Relaxed point defects in AgInMg2Te4 (I-42m)

Each is one defect in a periodic cell, named by the atoms that it adds and removes. Nearby atoms may have rearranged, and its site needn't be the most stable one. Unless it was free, the lattice is the bulk crystal's, which may come from another functional.

One interstitial H atom (Ag6HIn6Mg12Te24, charge +1), loosely relaxed in r2SCAN:
49
Lattice="3.2599 -9.7796 -6.3943 3.2599 9.7796 -6.3943 9.7796 -3.2599 6.3943" pbc="T T T"
Mg 6.527 -3.277 -9.607
Mg 9.863 -0.119 -9.484
Mg 6.394 3.365 -9.483
Te 4.865 -4.866 -8.015
Te 8.119 -1.652 -7.994
Te 4.872 1.606 -7.999
In 6.66 -6.385 -6.526
Ag 9.79 -3.256 -6.398
Ag 3.261 -3.223 -6.386
In 6.523 0.007 -6.378
In 13.015 0.008 -6.36
Ag 9.782 3.261 -6.376
In 6.524 6.499 -6.359
H 4.1 -8.898 -5.653
Te 8.173 -4.862 -4.752
Te 4.891 -1.621 -4.778
Te 11.393 -1.628 -4.776
Te 8.162 1.629 -4.786
Te 4.885 4.871 -4.781
Te 14.62 -4.921 -4.734
Te 5.095 -7.928 -4.594
Mg 9.794 -6.531 -3.193
Mg 12.999 -3.252 -3.183
Mg 6.511 -3.235 -3.188
Mg 3.263 0.022 -3.228
Mg 9.776 0.005 -3.188
Mg 6.544 3.258 -3.213
Mg 13.023 3.267 -3.2
Mg 9.774 6.504 -3.201
Te 11.382 -11.359 -1.637
Te 8.151 -8.141 -1.601
Te 4.9 -4.88 -1.598
Te 11.394 -4.892 -1.608
Te 1.676 -1.646 -1.629
Te 8.153 -1.629 -1.612
Te 4.92 1.612 -1.627
Te 11.413 1.634 -1.615
Te 8.145 4.89 -1.609
Ag 12.721 6.214 -0.299
In 9.772 -3.26 -0.001
Ag 6.545 -0.007 0.006
Ag 13.034 0.002 -0.008
In 9.759 3.236 -0.014
Te 11.402 -8.118 1.596
Te 8.147 -4.885 1.614
Te 4.906 -1.632 1.603
Te 11.412 -1.627 1.598
Te 8.146 1.622 1.617
Mg 9.801 0 3.165
